Relaxed structures from a DFT study of an adlayer of Cp on Pt(111)

They can include metastable forms and reference structures, such as a clean host or a free molecule. Learned potentials proposed many of the starting structures, and made any amorphous part.

A slab (C30H30Pt100), relaxed in rev-vdW-DF2 with the first 50 atoms held:
160
Lattice="13.9799 0 0 -6.99 12.107 0 0 0 25" pbc="T T F"
Pt 0 0 6
Pt 2.796 0 6
Pt 5.592 0 6
Pt 8.388 0 6
Pt 11.184 0 6
Pt -1.398 2.421 6
Pt 1.398 2.421 6
Pt 4.194 2.421 6
Pt 6.99 2.421 6
Pt 9.786 2.421 6
Pt -2.796 4.843 6
Pt 0 4.843 6
Pt 2.796 4.843 6
Pt 5.592 4.843 6
Pt 8.388 4.843 6
Pt -4.194 7.264 6
Pt -1.398 7.264 6
Pt 1.398 7.264 6
Pt 4.194 7.264 6
Pt 6.99 7.264 6
Pt -5.592 9.686 6
Pt -2.796 9.686 6
Pt 0 9.686 6
Pt 2.796 9.686 6
Pt 5.592 9.686 6
Pt 0 1.614 8.283
Pt 2.796 1.614 8.283
Pt 5.592 1.614 8.283
Pt 8.388 1.614 8.283
Pt 11.184 1.614 8.283
Pt -1.398 4.036 8.283
Pt 1.398 4.036 8.283
Pt 4.194 4.036 8.283
Pt 6.99 4.036 8.283
Pt 9.786 4.036 8.283
Pt -2.796 6.457 8.283
Pt 0 6.457 8.283
Pt 2.796 6.457 8.283
Pt 5.592 6.457 8.283
Pt 8.388 6.457 8.283
Pt -4.194 8.878 8.283
Pt -1.398 8.878 8.283
Pt 1.398 8.878 8.283
Pt 4.194 8.878 8.283
Pt 6.99 8.878 8.283
Pt -5.592 11.3 8.283
Pt -2.796 11.3 8.283
Pt 0 11.3 8.283
Pt 2.796 11.3 8.283
Pt 5.592 11.3 8.283
Pt 9.763 0.782 10.485
Pt 12.586 0.764 10.491
Pt 8.348 3.221 10.514
Pt 11.199 3.245 10.483
Pt 0.033 3.256 10.512
Pt 4.209 5.653 10.487
Pt -2.781 8.027 10.546
Pt 0.029 8.149 10.54
Pt -4.247 10.49 10.522
Pt -1.368 10.547 10.548
Pt 1.354 0.766 10.646
Pt 4.121 0.804 10.562
Pt 6.941 0.831 10.632
Pt 2.788 3.185 10.618
Pt 5.558 3.193 10.605
Pt 7.04 5.65 10.648
Pt -1.344 5.676 10.604
Pt 1.412 5.689 10.559
Pt 8.424 8.017 10.58
Pt 2.807 8.11 10.595
Pt 4.185 10.409 10.58
Pt 6.975 10.431 10.619
Pt 9.841 5.625 10.657
Pt 5.659 8.048 10.664
Pt 1.407 10.534 10.689
Pt 12.574 2.345 12.694
Pt 9.883 2.413 12.689
Pt -2.835 9.714 12.664
Pt 4.14 12.079 12.699
Pt 5.498 4.835 12.805
Pt 2.834 4.865 12.8
Pt 4.214 7.188 12.837
Pt 5.316 0.104 12.944
Pt 1.251 2.398 12.935
Pt 8.471 4.631 12.938
Pt 0.12 4.983 12.934
Pt 1.472 7.334 12.863
Pt -1.27 7.427 12.873
Pt 8.419 9.552 12.911
Pt 8.386 0.239 12.971
Pt 6.739 2.448 13.011
Pt -2.596 4.74 12.974
Pt -4 7.111 12.977
Pt -0.047 10.032 12.972
Pt -4.399 12.014 13.012
Pt 6.862 12.012 12.958
Pt 3.962 2.446 13.109
Pt 7.102 7.058 13.108
Pt 5.624 9.502 13.068
Pt 2.761 9.741 13.292
C 9.474 2.435 14.711
C -1.187 2.731 14.713
C 4.427 11.954 14.734
C 0.311 2.773 14.821
C 8.632 3.668 14.838
C 0.878 7.674 14.834
C -0.615 7.961 14.808
C 4.569 0.357 14.879
C 8.596 1.228 14.861
C -1.741 4.12 14.854
C -4.118 8.046 14.938
C 8.627 8.861 14.901
C -0.726 9.425 14.939
C 5.911 11.769 14.852
C 7.256 3.188 15.03
C 0.643 4.186 14.998
C -0.547 4.959 15.021
C 9.519 6.659 15.02
C 1.597 8.951 15.04
C 3.749 10.657 15
C -3.74 11.771 15.032
C 7.253 1.768 15.064
C 8.044 6.559 15.094
C 7.514 7.873 15.074
C 4.824 9.668 15.146
C 0.567 10.005 15.076
C 6.072 10.343 15.093
H 10.983 0.708 15.234
C 4.225 1.81 15.155
H -3.698 10.702 15.246
H 12.298 1.964 15.305
H 10.402 2.448 15.284
H 1.623 4.538 15.324
H -3.168 8.455 15.271
H -1.642 9.919 15.259
H 6.456 3.825 15.411
H 10.192 5.899 15.409
H 1.234 6.834 15.44
H 13.459 0.338 15.513
H 6.479 1.172 15.519
H 0.789 2.035 15.462
H 4.997 2.482 15.528
H -0.598 5.928 15.481
H -1.266 7.418 15.508
H 6.977 9.983 15.541
H 0.743 11.003 15.471
H -1.646 12.018 15.531
H 8.932 0.449 15.558
H 11.422 4.262 15.579
H 9.008 4.406 15.55
H 7.513 5.733 15.558
H 6.581 8.092 15.579
H 4.656 8.673 15.561
H -5.334 9.739 15.556
H 2.375 8.912 15.807
H 2.971 10.702 15.767
C 2.461 0.515 15.927
C 3.018 1.756 15.982
H 1.538 0.197 16.416
H 2.624 2.618 16.521

A slab (C30H30Pt100), relaxed in rev-vdW-DF2 with the first 50 atoms held:
160
Lattice="13.9799 0 0 -6.99 12.107 0 0 0 25" pbc="T T F"
Pt 0 0 6
Pt 2.796 0 6
Pt 5.592 0 6
Pt 8.388 0 6
Pt 11.184 0 6
Pt -1.398 2.421 6
Pt 1.398 2.421 6
Pt 4.194 2.421 6
Pt 6.99 2.421 6
Pt 9.786 2.421 6
Pt -2.796 4.843 6
Pt 0 4.843 6
Pt 2.796 4.843 6
Pt 5.592 4.843 6
Pt 8.388 4.843 6
Pt -4.194 7.264 6
Pt -1.398 7.264 6
Pt 1.398 7.264 6
Pt 4.194 7.264 6
Pt 6.99 7.264 6
Pt -5.592 9.686 6
Pt -2.796 9.686 6
Pt 0 9.686 6
Pt 2.796 9.686 6
Pt 5.592 9.686 6
Pt 0 1.614 8.283
Pt 2.796 1.614 8.283
Pt 5.592 1.614 8.283
Pt 8.388 1.614 8.283
Pt 11.184 1.614 8.283
Pt -1.398 4.036 8.283
Pt 1.398 4.036 8.283
Pt 4.194 4.036 8.283
Pt 6.99 4.036 8.283
Pt 9.786 4.036 8.283
Pt -2.796 6.457 8.283
Pt 0 6.457 8.283
Pt 2.796 6.457 8.283
Pt 5.592 6.457 8.283
Pt 8.388 6.457 8.283
Pt -4.194 8.878 8.283
Pt -1.398 8.878 8.283
Pt 1.398 8.878 8.283
Pt 4.194 8.878 8.283
Pt 6.99 8.878 8.283
Pt -5.592 11.3 8.283
Pt -2.796 11.3 8.283
Pt 0 11.3 8.283
Pt 2.796 11.3 8.283
Pt 5.592 11.3 8.283
Pt -0.011 3.222 10.543
Pt 8.401 3.194 10.528
Pt 7.003 5.598 10.543
Pt -1.384 5.682 10.537
Pt 1.425 5.679 10.497
Pt 5.607 8.02 10.529
Pt -2.796 8.082 10.532
Pt 8.403 8.072 10.535
Pt -1.405 10.52 10.54
Pt 4.198 10.484 10.531
Pt 7.02 10.488 10.525
Pt 1.404 0.827 10.62
Pt 4.147 0.824 10.619
Pt 7.012 0.812 10.6
Pt 9.816 0.763 10.597
Pt 12.604 0.791 10.627
Pt 2.774 3.22 10.577
Pt 5.578 3.189 10.559
Pt 11.221 3.202 10.578
Pt 9.843 5.605 10.557
Pt 4.231 5.655 10.579
Pt -0.005 8.103 10.585
Pt 2.841 8.097 10.587
Pt -4.195 10.512 10.629
Pt 1.38 10.493 10.578
Pt 0.066 4.968 12.738
Pt 5.619 9.562 12.713
Pt 5.549 0.068 12.814
Pt 9.776 2.393 12.801
Pt 8.468 4.808 12.806
Pt 2.817 4.906 12.781
Pt 7.032 7.163 12.807
Pt 9.774 7.199 12.795
Pt 1.444 7.333 12.798
Pt -2.789 9.664 12.84
Pt 7.053 2.404 12.939
Pt 5.627 4.758 12.909
Pt -1.419 7.267 12.919
Pt 2.775 9.706 12.921
Pt -0.017 9.762 12.95
Pt -6.919 11.984 12.899
Pt 8.393 0.015 12.977
Pt 12.514 2.261 12.957
Pt 4.094 2.441 12.973
Pt 1.305 2.543 12.979
Pt -2.673 4.83 12.974
Pt 4.258 7.216 13.048
Pt 8.38 9.549 12.969
Pt 4.307 11.95 12.988
Pt 2.782 0.022 13.084
C 5.635 3.915 14.834
C -0.125 4.576 14.751
C -2.119 9.201 14.757
C 2.806 10.541 14.845
C -6.365 11.487 14.83
C 0.448 3.188 14.86
C -1.629 4.502 14.859
C -0.731 2.315 15
C 6.779 2.963 15.005
C 4.415 3.064 15.012
C 12.049 3.083 15
C -1.876 7.748 14.98
C -0.793 9.835 14.976
C 7.824 10.009 14.998
C 4.116 11.235 15.035
C 1.799 11.652 15.021
C -5.01 12.078 15.125
H -2.738 7.128 15.248
C 4.305 7.459 15.155
H 4.154 8.549 15.15
H 6.938 9.398 15.204
H 11.076 2.728 15.329
H 7.746 3.365 15.326
H 3.491 3.554 15.335
H 0.406 5.357 15.298
H -2.948 9.63 15.324
H 4.996 10.631 15.278
H -0.822 10.892 15.255
H 2.021 1.019 15.436
H -0.66 1.319 15.413
H 5.68 4.84 15.427
H 0.829 11.375 15.423
H -2.147 5.207 15.518
H 2.64 9.658 15.484
H 6.802 11.844 15.485
C 4.859 1.831 15.643
C 6.23 1.772 15.642
H 1.282 3.055 15.565
H 2.168 6.803 15.558
H 6.524 7.48 15.7
C 10.82 0.329 15.807
C 9.487 0.609 15.75
C -0.647 7.671 15.765
C -0.009 8.88 15.756
C 3.214 6.734 15.853
C 5.523 7.118 15.931
C -5.023 9.89 15.909
H 6.821 0.948 16.034
H 4.195 1.062 16.023
C -4.363 11.084 15.984
H 9 1.483 16.182
H 0.941 9.091 16.242
H 11.569 0.916 16.33
H -0.291 6.783 16.283
H -4.735 8.96 16.402
H -3.454 11.264 16.561
C 3.737 6.064 16.921
C 5.17 6.318 16.978
H 3.182 5.46 17.639
H 5.841 5.932 17.746

A slab (C30H30Pt100), relaxed in rev-vdW-DF2 with the first 50 atoms held:
160
Lattice="13.9799 0 0 -6.99 12.107 0 0 0 25" pbc="T T F"
Pt 0 0 6
Pt 2.796 0 6
Pt 5.592 0 6
Pt 8.388 0 6
Pt 11.184 0 6
Pt -1.398 2.421 6
Pt 1.398 2.421 6
Pt 4.194 2.421 6
Pt 6.99 2.421 6
Pt 9.786 2.421 6
Pt -2.796 4.843 6
Pt 0 4.843 6
Pt 2.796 4.843 6
Pt 5.592 4.843 6
Pt 8.388 4.843 6
Pt -4.194 7.264 6
Pt -1.398 7.264 6
Pt 1.398 7.264 6
Pt 4.194 7.264 6
Pt 6.99 7.264 6
Pt -5.592 9.686 6
Pt -2.796 9.686 6
Pt 0 9.686 6
Pt 2.796 9.686 6
Pt 5.592 9.686 6
Pt 0 1.614 8.283
Pt 2.796 1.614 8.283
Pt 5.592 1.614 8.283
Pt 8.388 1.614 8.283
Pt 11.184 1.614 8.283
Pt -1.398 4.036 8.283
Pt 1.398 4.036 8.283
Pt 4.194 4.036 8.283
Pt 6.99 4.036 8.283
Pt 9.786 4.036 8.283
Pt -2.796 6.457 8.283
Pt 0 6.457 8.283
Pt 2.796 6.457 8.283
Pt 5.592 6.457 8.283
Pt 8.388 6.457 8.283
Pt -4.194 8.878 8.283
Pt -1.398 8.878 8.283
Pt 1.398 8.878 8.283
Pt 4.194 8.878 8.283
Pt 6.99 8.878 8.283
Pt -5.592 11.3 8.283
Pt -2.796 11.3 8.283
Pt 0 11.3 8.283
Pt 2.796 11.3 8.283
Pt 5.592 11.3 8.283
Pt 9.802 0.817 10.547
Pt 0.003 3.235 10.524
Pt 8.375 3.239 10.539
Pt 11.183 3.247 10.538
Pt 1.419 5.658 10.534
Pt 4.231 5.657 10.492
Pt -2.763 8.028 10.537
Pt 0.029 8.116 10.536
Pt 2.838 8.071 10.539
Pt -4.25 10.503 10.543
Pt -1.379 10.544 10.514
Pt 1.353 0.769 10.643
Pt 4.13 0.807 10.554
Pt 12.557 0.775 10.552
Pt 6.934 0.877 10.563
Pt 2.774 3.178 10.618
Pt 5.534 3.228 10.605
Pt -1.347 5.668 10.612
Pt 7.054 5.665 10.616
Pt 8.443 8.017 10.574
Pt 5.668 8.073 10.625
Pt 4.184 10.447 10.609
Pt 6.982 10.446 10.629
Pt 1.413 10.511 10.556
Pt 9.857 5.635 10.663
Pt -2.816 9.691 12.658
Pt 8.311 0.171 12.751
Pt 12.506 2.389 12.779
Pt 2.896 4.883 12.775
Pt 5.602 4.899 12.818
Pt 1.479 7.245 12.824
Pt 4.263 7.228 12.829
Pt -0.064 9.961 12.849
Pt 5.501 0.144 12.866
Pt 1.222 2.435 12.925
Pt 9.809 2.4 12.875
Pt 8.504 4.77 12.933
Pt 0.125 4.975 12.895
Pt -1.258 7.421 12.927
Pt 8.459 9.494 12.928
Pt 4.043 12.018 12.901
Pt 6.873 12.078 12.926
Pt 6.914 2.544 12.98
Pt -2.616 4.829 13.038
Pt -3.993 7.173 13.022
Pt 2.69 9.564 12.975
Pt 5.636 9.596 13.024
Pt -4.34 12.036 12.977
Pt 4.075 2.473 13.064
Pt 7.083 7.154 13.106
C -1.134 2.883 14.768
C 0.367 2.884 14.832
C 8.582 3.858 14.83
C 1.02 7.763 14.79
C -0.48 8.038 14.819
C 11.661 0.129 14.916
C 4.94 0.306 14.882
C -1.649 4.293 14.886
C 8.644 8.718 14.861
C 1.739 9.07 14.872
C -0.596 9.5 14.892
C 0.691 10.103 14.936
C -3.358 11.712 14.937
C 6.119 11.898 14.9
C 2.579 0.57 15.018
C 4.605 1.748 15.045
C 9.572 2.741 14.962
C 7.272 3.193 15.037
C 0.738 4.293 14.966
C -0.427 5.093 15.001
C -4.104 7.873 15.037
C 4.824 9.897 15.025
C 6.144 10.436 15.034
C 3.902 11.044 14.961
C 3.198 1.912 15.07
C 7.518 7.736 15.144
H -1.51 9.979 15.231
H 0.868 11.139 15.23
H 11.257 1.048 15.31
H 10.559 2.992 15.335
H 6.434 3.843 15.313
H 1.731 4.648 15.252
H -3.165 8.395 15.251
H -3.463 10.678 15.262
H 8.792 4.736 15.446
H -0.432 6.072 15.434
H 1.407 6.974 15.446
H 4.547 8.929 15.444
H 2.897 11.04 15.36
H 1.607 0.351 15.452
H 0.803 2.174 15.54
H 12.389 2.181 15.459
H 5.253 2.462 15.527
H 2.729 2.778 15.526
H 6.549 8.102 15.487
H -5.306 9.617 15.509
H 6.995 9.945 15.471
H -1.235 12.007 15.489
H 13.755 0.365 15.574
H -2.433 4.505 15.628
H -1.111 7.53 15.563
H 2.555 9.101 15.601
C 8.88 1.675 15.69
C 7.552 1.956 15.768
C 8.121 6.72 16.006
C 9.479 6.802 15.955
H 9.361 0.807 16.137
H 6.818 1.34 16.278
H 10.186 6.145 16.465
H 7.536 5.986 16.562

A slab (C35H35Pt100), relaxed in rev-vdW-DF2 with the first 50 atoms held:
170
Lattice="13.9799 0 0 -6.99 12.107 0 0 0 25" pbc="T T F"
Pt 0 0 6
Pt 2.796 0 6
Pt 5.592 0 6
Pt 8.388 0 6
Pt 11.184 0 6
Pt -1.398 2.421 6
Pt 1.398 2.421 6
Pt 4.194 2.421 6
Pt 6.99 2.421 6
Pt 9.786 2.421 6
Pt -2.796 4.843 6
Pt 0 4.843 6
Pt 2.796 4.843 6
Pt 5.592 4.843 6
Pt 8.388 4.843 6
Pt -4.194 7.264 6
Pt -1.398 7.264 6
Pt 1.398 7.264 6
Pt 4.194 7.264 6
Pt 6.99 7.264 6
Pt -5.592 9.686 6
Pt -2.796 9.686 6
Pt 0 9.686 6
Pt 2.796 9.686 6
Pt 5.592 9.686 6
Pt 0 1.614 8.283
Pt 2.796 1.614 8.283
Pt 5.592 1.614 8.283
Pt 8.388 1.614 8.283
Pt 11.184 1.614 8.283
Pt -1.398 4.036 8.283
Pt 1.398 4.036 8.283
Pt 4.194 4.036 8.283
Pt 6.99 4.036 8.283
Pt 9.786 4.036 8.283
Pt -2.796 6.457 8.283
Pt 0 6.457 8.283
Pt 2.796 6.457 8.283
Pt 5.592 6.457 8.283
Pt 8.388 6.457 8.283
Pt -4.194 8.878 8.283
Pt -1.398 8.878 8.283
Pt 1.398 8.878 8.283
Pt 4.194 8.878 8.283
Pt 6.99 8.878 8.283
Pt -5.592 11.3 8.283
Pt -2.796 11.3 8.283
Pt 0 11.3 8.283
Pt 2.796 11.3 8.283
Pt 5.592 11.3 8.283
Pt 1.409 0.845 10.531
Pt 7.015 0.787 10.504
Pt 9.823 0.8 10.527
Pt 12.597 0.808 10.538
Pt 5.584 3.232 10.543
Pt 1.41 5.658 10.542
Pt 5.566 8.022 10.529
Pt -0.006 8.079 10.536
Pt 1.388 10.454 10.546
Pt 7.021 10.472 10.535
Pt 4.213 0.83 10.552
Pt 2.819 3.245 10.598
Pt 0.014 3.271 10.563
Pt 8.435 3.252 10.569
Pt 11.181 3.26 10.596
Pt 6.958 5.611 10.566
Pt -1.409 5.683 10.598
Pt 9.782 5.653 10.552
Pt -2.818 8.081 10.574
Pt 2.836 8.092 10.618
Pt 8.39 8.073 10.601
Pt -4.184 10.463 10.576
Pt -1.407 10.503 10.639
Pt 4.203 10.488 10.552
Pt 4.178 5.646 10.721
Pt 7.081 2.393 12.712
Pt -1.363 2.475 12.795
Pt 6.931 7.226 12.782
Pt 1.426 7.303 12.78
Pt 5.64 9.581 12.761
Pt -6.902 12.086 12.818
Pt -4.202 12.066 12.759
Pt 1.395 12.065 12.756
Pt 5.611 0.066 12.912
Pt 1.334 2.389 12.938
Pt 4.045 2.427 12.945
Pt 8.338 4.821 12.937
Pt -0.101 4.985 12.927
Pt 9.738 7.197 12.907
Pt -1.435 7.378 12.894
Pt 4.409 12.037 12.865
Pt 9.844 2.285 12.961
Pt 11.155 4.812 12.976
Pt 2.651 4.854 12.995
Pt -2.849 9.722 12.985
Pt 0.044 9.694 12.967
Pt 2.806 9.727 12.991
Pt 8.358 9.673 13.039
Pt 5.597 4.707 13.056
Pt 4.192 7.192 13.162
C 6.681 2.287 14.724
C 1.952 12.071 14.75
C 5.792 1.079 14.798
C 9.835 1.177 14.831
C 9.695 6.37 14.815
C -1.391 8.178 14.814
C 11.198 0.635 14.937
C 5.848 3.52 14.895
C 1.745 4.412 14.853
C 2.798 10.825 14.853
C 4.181 11.317 14.935
C 4.443 1.608 14.982
C 1.471 2.93 14.995
C 4.483 3.03 15.045
C 0.397 5.031 15.016
C 10.827 5.397 15.016
C 8.486 5.505 14.976
C -2.535 9.127 15.027
C -0.194 9.056 15.011
C -5.704 10.069 15.115
H 7.543 6.01 15.18
H 4.816 8.471 15.242
H 1.293 0.228 15.314
H 3.622 0.977 15.323
H 12.052 1.23 15.255
H 7.623 2.237 15.268
H -2.196 5.802 15.329
H 0.36 6.077 15.336
C 4.301 7.496 15.282
H 0.731 8.546 15.262
H -3.477 8.69 15.345
H -4.626 9.994 15.308
H 5.018 10.697 15.25
H 6.1 0.253 15.44
H 2.249 2.29 15.403
H 1.049 12.096 15.36
H 9.548 1.969 15.529
H 3.727 3.659 15.489
H 2.496 4.869 15.521
H 9.701 7.225 15.513
H -1.398 7.305 15.49
H 6.187 4.291 15.587
H 2.49 10.066 15.583
C -6.179 11.399 15.587
C 0.181 2.82 15.668
C -0.42 4.041 15.716
H 2.189 8.189 15.651
C 10.262 4.312 15.822
C 8.904 4.396 15.829
H 7.569 8.023 15.809
H 6.105 6.292 15.935
C 2.984 7.525 15.947
C 7.479 9.101 15.898
C -0.646 10.136 15.889
C -2.005 10.201 15.87
H -0.199 1.893 16.092
C 5.051 6.494 16.066
H -1.355 4.258 16.213
H 10.843 3.531 16.312
H 8.229 3.731 16.362
H -2.627 10.936 16.384
H 0.024 10.784 16.455
C 6.89 11.204 16.593
C 6.673 9.782 16.768
C 2.958 6.635 16.98
C 4.26 5.989 17.056
H 6.414 11.978 17.196
H 5.987 9.333 17.489
H 2.12 6.447 17.651
H 4.559 5.262 17.812

A slab (C35H35Pt100), relaxed in rev-vdW-DF2 with the first 50 atoms held:
170
Lattice="13.9799 0 0 -6.99 12.107 0 0 0 25" pbc="T T F"
Pt 0 0 6
Pt 2.796 0 6
Pt 5.592 0 6
Pt 8.388 0 6
Pt 11.184 0 6
Pt -1.398 2.421 6
Pt 1.398 2.421 6
Pt 4.194 2.421 6
Pt 6.99 2.421 6
Pt 9.786 2.421 6
Pt -2.796 4.843 6
Pt 0 4.843 6
Pt 2.796 4.843 6
Pt 5.592 4.843 6
Pt 8.388 4.843 6
Pt -4.194 7.264 6
Pt -1.398 7.264 6
Pt 1.398 7.264 6
Pt 4.194 7.264 6
Pt 6.99 7.264 6
Pt -5.592 9.686 6
Pt -2.796 9.686 6
Pt 0 9.686 6
Pt 2.796 9.686 6
Pt 5.592 9.686 6
Pt 0 1.614 8.283
Pt 2.796 1.614 8.283
Pt 5.592 1.614 8.283
Pt 8.388 1.614 8.283
Pt 11.184 1.614 8.283
Pt -1.398 4.036 8.283
Pt 1.398 4.036 8.283
Pt 4.194 4.036 8.283
Pt 6.99 4.036 8.283
Pt 9.786 4.036 8.283
Pt -2.796 6.457 8.283
Pt 0 6.457 8.283
Pt 2.796 6.457 8.283
Pt 5.592 6.457 8.283
Pt 8.388 6.457 8.283
Pt -4.194 8.878 8.283
Pt -1.398 8.878 8.283
Pt 1.398 8.878 8.283
Pt 4.194 8.878 8.283
Pt 6.99 8.878 8.283
Pt -5.592 11.3 8.283
Pt -2.796 11.3 8.283
Pt 0 11.3 8.283
Pt 2.796 11.3 8.283
Pt 5.592 11.3 8.283
Pt -0.003 3.239 10.543
Pt 2.771 3.248 10.547
Pt 9.752 5.616 10.511
Pt 1.402 5.711 10.544
Pt -2.791 8.055 10.49
Pt 0.035 8.097 10.534
Pt 8.364 8.082 10.548
Pt -1.361 10.483 10.547
Pt 4.21 10.48 10.528
Pt 7.025 10.49 10.547
Pt 1.427 0.817 10.599
Pt 4.166 0.81 10.579
Pt 7.027 0.815 10.568
Pt 9.813 0.792 10.56
Pt 12.616 0.81 10.582
Pt 5.565 3.203 10.559
Pt 8.367 3.227 10.576
Pt 11.213 3.221 10.586
Pt -1.383 5.606 10.552
Pt 6.976 5.608 10.641
Pt 4.227 5.673 10.595
Pt 5.62 7.995 10.632
Pt -4.147 10.474 10.613
Pt 1.417 10.488 10.594
Pt 2.832 8.091 10.691
Pt -1.415 7.189 12.706
Pt -4.183 7.286 12.713
Pt 5.574 0.034 12.777
Pt 9.821 2.397 12.8
Pt 2.773 4.93 12.753
Pt 5.594 9.63 12.751
Pt 0.02 0.034 12.87
Pt 11.322 0.056 12.9
Pt 6.93 2.328 12.944
Pt 4.013 2.371 12.909
Pt 1.291 2.532 12.894
Pt 0.017 4.928 12.95
Pt 11.077 4.873 12.898
Pt -2.638 9.582 12.901
Pt 8.368 9.633 12.929
Pt 0.136 9.84 12.946
Pt 8.417 0.103 12.956
Pt -1.438 2.517 13.008
Pt 5.466 4.697 12.982
Pt 8.246 4.691 12.951
Pt 1.322 7.347 12.988
Pt 2.901 9.833 12.988
Pt -4.177 12.031 12.97
Pt 7.062 7.185 13.067
Pt 4.208 7.258 13.147
C 9.69 6.837 14.717
C -1.22 7.58 14.716
C 0.667 3.025 14.816
C 5.383 3.669 14.841
C 10.273 5.455 14.789
C -1.845 8.947 14.803
C 8.198 6.769 14.897
C 0.269 7.708 14.87
C 7.673 10.264 14.927
C 2.986 10.861 14.853
C -6.431 11.736 14.861
C 1.951 0.135 14.958
C -0.752 2.566 15.044
C 6.517 2.686 14.998
C 4.166 2.821 14.999
C 0.57 4.51 14.997
C 9.121 4.574 14.979
C 0.496 9.14 15.038
C -4.93 9.912 14.977
C -0.724 9.866 14.983
C -4.13 11.148 14.994
C 1.823 11.818 15.008
C 4.173 11.758 14.987
C 7.925 5.345 15.056
H 1.496 5.059 15.191
H 2.897 7.876 15.187
H 2.18 1.117 15.343
H 3.239 3.318 15.294
H 9.245 3.547 15.32
H -1.705 6.784 15.277
C 3.909 7.444 15.258
H -3.743 7.566 15.311
H 6.878 9.609 15.271
H -0.872 10.888 15.33
H 5.111 11.299 15.303
H 13.087 1.541 15.363
H 7.453 3.052 15.409
H -2.85 5.302 15.449
H -4.582 8.99 15.417
H -3.123 11.195 15.396
H 0.891 11.434 15.41
H 13.812 0.074 15.545
H 1.388 2.577 15.521
H 5.374 4.545 15.508
H 6.997 5.015 15.495
H -2.676 9.067 15.506
H 1.405 9.507 15.484
H 0.787 7.031 15.56
H 7.696 7.462 15.586
H 5.057 9.358 15.614
H 3.028 10.016 15.563
C 10.7 0.832 15.721
C 9.344 0.878 15.71
C 5.953 1.536 15.708
C 4.599 1.64 15.751
C -1.335 3.59 15.918
C -0.552 4.7 15.921
H 3.291 5.359 15.915
C 4.888 8.333 15.921
C 3.935 6.219 16.08
H 6.549 0.753 16.174
H 8.727 1.645 16.173
H 11.344 1.552 16.206
H 3.938 0.956 16.275
H 11.712 3.477 16.472
H -0.726 5.598 16.51
C 5.447 7.687 16.984
C 4.847 6.366 17.087
H 6.187 8.095 17.674
H 5.069 5.634 17.864
